Relaxed surfaces of OZr8N10 (R-3m)

Miller indices refer to the conventional cell with roughly a = 3.5 Å, c = 67.5 Å. A slab's termination, or an adsorbate's site, needn't be the most stable one. Unless it was free, the lattice is the bulk crystal's, which may come from another functional.

A (0001) slab (10 N, 1 O and 8 Zr atoms), relaxed in r2SCAN:
19
Lattice="3.4559 0 0 -1.7279 2.9929 0 0 0 35.7944" pbc="T T F"
N 0 0 7.426
Zr 0 1.995 8.03
N 1.728 0.998 9.7
Zr 0 0 10.825
N 0 1.995 11.956
Zr 1.728 0.998 13.639
N 0 0 14.15
N 1.728 0.998 15.887
Zr 0 0 16.394
O 0 1.995 17.897
Zr 1.728 0.998 19.401
N 0 0 19.907
N 1.728 0.998 21.645
Zr 0 0 22.155
N 0 1.995 23.838
Zr 1.728 0.998 24.969
N 0 0 26.095
Zr 0 1.995 27.764
N 1.728 0.998 28.368
